Relaxed crystal structures

NaAg(CN)2 (C2/c), relaxed in r2SCAN:
{"group": "C2/c", "cell": {"a": 6.298, "b": 3.615, "c": 18.122, "beta": 93.76}, "sites": [["Na", "4e", 0, 0.3485, 0.25], ["Ag", "4c", 0.25, 0.25, 0], ["C", "8f", 0.295, 0.3177, 0.1114], ["N", "8f", 0.3193, 0.3523, 0.1751]]}

NaAgH2 (C2/c), relaxed in r2SCAN:
{"group": "C2/c", "cell": {"a": 5.208, "b": 9.516, "c": 5.178, "beta": 101.24}, "sites": [["Na", "4e", 0, 0.3524, 0.25], ["Ag", "4e", 0, 0.0292, 0.25], ["H", "8f", 0.2028, 0.0965, 0.0371]]}

NaAg(CO3)2 (I4/mmm), relaxed in r2SCAN:
{"group": "I4/mmm", "cell": {"a": 10.672, "c": 7.087}, "sites": [["Na", "4d", 0, 0.5, 0.25], ["Ag", "4e", 0, 0, 0.1802], ["C", "8i", 0.2459, 0, 0], ["O", "8i", 0.3627, 0, 0], ["O", "16n", 0, 0.1889, 0.1629]]}

NaAg(CO3)2 (I4/m), relaxed in r2SCAN:
{"group": "I4/m", "cell": {"a": 7.809, "c": 8.686}, "sites": [["Na", "4d", 0, 0.5, 0.25], ["Ag", "4e", 0, 0, 0.1497], ["C", "8h", 0.3125, 0.1287, 0], ["O", "8h", 0.4622, 0.1818, 0], ["O", "16i", 0.2389, 0.099, 0.1329]]}

NaLi2AgO2 (Ibam), relaxed in r2SCAN:
{"group": "Ibam", "cell": {"a": 5.038, "b": 10.113, "c": 5.415}, "sites": [["Na", "4b", 0.5, 0, 0.25], ["Li", "8g", 0, 0.2433, 0.25], ["Ag", "4c", 0, 0, 0], ["O", "8j", 0.2711, 0.1571, 0]]}

Na2Ag2GeO4 (Pban), relaxed in r2SCAN:
{"group": "Pban", "origin": 1, "cell": {"a": 5.785, "b": 9.675, "c": 5.547}, "sites": [["Ge", "2a", 0, 0, 0], ["Ag", "4h", 0.2444, 0, 0.5], ["Na", "4i", 0, 0.3075, 0], ["O", "8m", 0.1797, 0.1086, 0.1748]]}

NaAgCO3 (C2/m), relaxed in r2SCAN:
{"group": "C2/m", "cell": {"a": 17.701, "b": 5.359, "c": 3.189, "beta": 102.12}, "sites": [["Ag", "4g", 0, 0.2453, 0], ["Na", "4i", 0.1868, 0.5, 0.5671], ["C", "4i", 0.1484, 0, 0.879], ["O", "4i", 0.2138, 0, 0.785], ["O", "8j", 0.1153, 0.2133, 0.9257]]}

KNaAg2(CO3)2 (Cm), relaxed in r2SCAN:
{"group": "Cm", "cell": {"a": 18.495, "b": 5.434, "c": 3.353, "beta": 104.4}, "sites": [["Ag", "4b", 0, 0.2441, 0], ["K", "2a", 0.1883, 0.5, 0.5549], ["Na", "2a", 0.8165, 0.5, 0.4244], ["C", "2a", 0.1425, 0, 0.9005], ["C", "2a", 0.8614, 0, 0.1447], ["O", "2a", 0.2081, 0, 0.8499], ["O", "2a", 0.8009, 0, 0.2499], ["O", "4b", 0.1094, 0.2088, 0.9253], ["O", "4b", 0.8917, 0.2115, 0.0932]]}

KNaAg2(CO3)2 (P1), relaxed in r2SCAN:
{"group": "P1", "cell": {"a": 3.343, "b": 5.38, "c": 9.637, "alpha": 75.54, "beta": 75.4, "gamma": 84.24}, "sites": [["K", "1a", 0.1509, 0.219, 0.11], ["Na", "1a", 1.0193, 0.8292, 0.8519], ["Ag", "1a", 0.6664, 0.7616, 0.4847], ["Ag", "1a", 0.5078, 0.279, 0.4948], ["C", "1a", 0.5136, 0.6731, 0.2037], ["C", "1a", 0.7408, 0.3743, 0.7635], ["O", "1a", 0.5873, 0.8471, 0.2663], ["O", "1a", 0.7134, 0.199, 0.6941], ["O", "1a", 0.492, 0.7365, 0.0702], ["O", "1a", 0.8464, 0.3053, 0.8839], ["O", "1a", 0.6661, 0.6189, 0.7107], ["O", "1a", 0.4594, 0.4355, 0.2759]]}

KNaAg2(CO3)2 (Cm), relaxed in PBEsol:
{"group": "Cm", "cell": {"a": 18.436, "b": 5.43, "c": 3.351, "beta": 101.85}, "sites": [["Ag", "4b", 0, 0.2434, 0], ["K", "2a", 0.1877, 0.5, 0.5652], ["Na", "2a", 0.8172, 0.5, 0.4129], ["C", "2a", 0.1432, 0, 0.9251], ["C", "2a", 0.8602, 0, 0.1168], ["O", "2a", 0.2089, 0, 0.864], ["O", "2a", 0.7991, 0, 0.2298], ["O", "4b", 0.1103, 0.2102, 0.9566], ["O", "4b", 0.8903, 0.2126, 0.0599]]}
